Tetragonal Li3Te2 from first principles

Li3Te2 was built from Ag3Te2 (P4mm; itself a constructed crystal) by replacing Ag by Li.

Method
Structure relaxed by r2SCAN in our DFT code. Relaxed separately: the hybrid HSE06 (our DFT code).

Computing times, on virtual CPUs of a shared AMD EPYC server
Method | k-points | One run
r2SCAN (our DFT code) | 10×10×6 | 40 s on 1 CPU
SCAN (GPAW) | 10×10×6 | not given
HSE06 (our DFT code) | 8×8×5 | 42 s on 4 CPUs
HSEsol+SOC (our DFT code) | 8×8×5 | 1.8 min on 12 CPUs
One run is the wall time to compute the 5-atom cell from scratch, at fixed geometry with those k-points, plus any analysis of its bands, orbitals and charges, which differs between methods.

A machine-learned potential finds that this structure, once disturbed, distorts and gains at least 67 meV per atom. The plasma energy is the unscreened one, from the bands' slopes on the Fermi surface, which was sampled on a fine grid of its own, and not on the k-mesh. It is not the plasmon's energy, which is shifted by transitions between bands. Among metals that have been measured, Drude fits to optical data mostly come within 10% of such values for simple and noble metals. They are up to about 40% lower for transition metals and their compounds, and lower still for strongly correlated ones. The mean over directions is a root mean square, and can be far from the value in any one direction: here the values in the basal plane and along c differ by a factor of up to 8.0. In so anisotropic a metal, the value for the direction that conducts least is rough, and can be off twofold or more. The product ρλ of resistivity and mean free path follows from the Fermi surface alone, which was sampled on a fine grid of its own, and not on the k-mesh. It assumes one mean free path λ for all electrons, and gives neither ρ nor λ by itself. The smaller it is, the less resistivity a thin film's or wire's surfaces add. As a guide to real films it is rough: among metals that have been measured, fits to resistivity against thickness match it for some, and are larger for most, at times tenfold. The mean over directions is a harmonic one, and can be far from the value in any one direction: here the values in the basal plane and along c differ more than tenfold. HSE06 tends to make a metal's bands too wide and its moments too large, so a GGA is often nearer to measurement.

Structure
The crystal is tetragonal (P4mm). Its primitive cell in fractional coordinates:
a, b, c = 4.062, 4.062, 7.459 Å; α, β, γ = 90°, 90°, 90°
Li 0 0 0.94
Li 0.5 0 0.3167
Li 0 0.5 0.3167
Te 0 0 0.5667
Te 0.5 0.5 0.0675

Properties
Property | r2SCAN | HSE06
Formation energy (eV/atom) | −0.852 | −0.803
Volume per atom (Å³) | 24.62 | 24.02
Drude plasma energy (mean over directions), in eV | 3.73 | n/a
Resistivity times mean free path, ρλ (mean over directions), in 10⁻¹⁶ Ω m² | 21.1 | n/a

It has no band gap in r2SCAN, and the states at the Fermi level are mainly Te p. It has none in HSE06 or HSEsol+SOC either.

Stability
At 0 K, PBEsol in our DFT code finds it unstable against strain, though HSE06 finds no imaginary vibration at the zone centre.